Relaxed crystal structures

AuSbTe (C2/m), relaxed in r2SCAN:
{"group": "C2/m", "cell": {"a": 12.508, "b": 4.164, "c": 7.602, "beta": 126.68}, "sites": [["Au", "4i", 0.2492, 0, 0.2523], ["Sb", "4i", 0.111, 0, 0.4195], ["Te", "4i", 0.4056, 0, 0.1115]]}

NaSbTe2 (R-3m), relaxed in r2SCAN:
{"group": "R-3m", "cell": {"a": 4.403, "c": 22.651}, "sites": [["Sb", "3a", 0, 0, 0], ["Na", "3b", 0, 0, 0.5], ["Te", "6c", 0, 0, 0.2555]]}

NaPt3SbTe5 (Cm), relaxed in r2SCAN:
{"group": "Cm", "cell": {"a": 6.991, "b": 12.085, "c": 7.219, "beta": 90.93}, "sites": [["Pt", "2a", 0, 0, 0], ["Pt", "4b", 0.0021, 0.3336, 0.0002], ["Sb", "2a", 0.3393, 0, 0.1837], ["Te", "4b", 0.8367, 0.1677, 0.1913], ["Te", "2a", 0.6504, 0, 0.8064], ["Te", "4b", 0.1715, 0.1623, 0.8102], ["Na", "2a", 0.0091, 0, 0.5003]]}

KPt4SbTe3 (C2/m), relaxed in r2SCAN:
{"group": "C2/m", "cell": {"a": 14.015, "b": 8.014, "c": 9.267, "beta": 89.92}, "sites": [["Pt", "4i", 0.166, 0, 0.0949], ["Pt", "4i", 0.6688, 0, 0.0766], ["Pt", "8j", 0.4166, 0.2531, 0.0729], ["Sb", "4i", 0.5007, 0, 0.1924], ["Te", "4i", -0.0027, 0, 0.2147], ["Te", "8j", 0.2533, 0.2535, 0.2112], ["K", "4i", 0.3344, 0, 0.4996]]}

Pt4SbTe3Cl (R-3m), relaxed in r2SCAN:
{"group": "R-3m", "cell": {"a": 7.903, "c": 27.945}, "sites": [["Pt", "6c", 0, 0, 0.3637], ["Pt", "18h", 0.8279, 0.1721, 0.0267], ["Sb", "6c", 0, 0, 0.0631], ["Te", "18h", 0.5005, 0.4995, 0.0743], ["Cl", "6c", 0, 0, 0.1501]]}

Pt4Sb2Te2Cl (P2/m), relaxed in r2SCAN:
{"group": "P2/m", "cell": {"a": 6.916, "b": 3.998, "c": 8.84, "beta": 90.95}, "sites": [["Pt", "2m", 0.3501, 0, 0.0964], ["Pt", "2n", 0.8235, 0.5, 0.0786], ["Sb", "2m", 0.0046, 0, 0.1969], ["Te", "2n", 0.5114, 0.5, 0.239], ["Cl", "1c", 0, 0, 0.5]]}

Pt4Sb3TeCl (Pm), relaxed in r2SCAN:
{"group": "Pm", "cell": {"a": 7.019, "b": 4.02, "c": 8.796, "beta": 90.65}, "sites": [["Pt", "1a", 0.342, 0, 0.085], ["Pt", "1a", 0.6498, 0, 0.9021], ["Pt", "1b", 0.8343, 0.5, 0.0693], ["Pt", "1b", 0.1824, 0.5, 0.9056], ["Sb", "1a", 0.0043, 0, 0.1923], ["Sb", "1a", 0.9936, 0, 0.8006], ["Sb", "1b", 0.5138, 0.5, 0.2103], ["Te", "1b", 0.4964, 0.5, 0.7528], ["Cl", "1a", -0.0019, 0, 0.4896]]}

KSbTeO6 (Imma), relaxed in r2SCAN:
{"group": "Imma", "cell": {"a": 7.205, "b": 7.144, "c": 10.166}, "sites": [["Sb", "4a", 0, 0, 0], ["Te", "4c", 0.25, 0.25, 0.25], ["K", "4e", 0, 0.25, 0.6327], ["O", "4e", 0, 0.25, 0.9242], ["O", "4e", 0, 0.25, 0.3201], ["O", "16j", 0.2017, 0.0554, 0.1268]]}

Pt8Sb6Te2Cl3 (P-3m1), relaxed in r2SCAN:
{"group": "P-3m1", "cell": {"a": 8.065, "c": 8.865}, "sites": [["Pt", "2d", "1/3", "2/3", 0.0719], ["Pt", "6i", 0.8412, 0.1588, 0.0928], ["Sb", "6i", 0.4991, 0.5009, 0.1991], ["Te", "2c", 0, 0, 0.2465], ["Cl", "3f", 0.5, 0, 0.5]]}
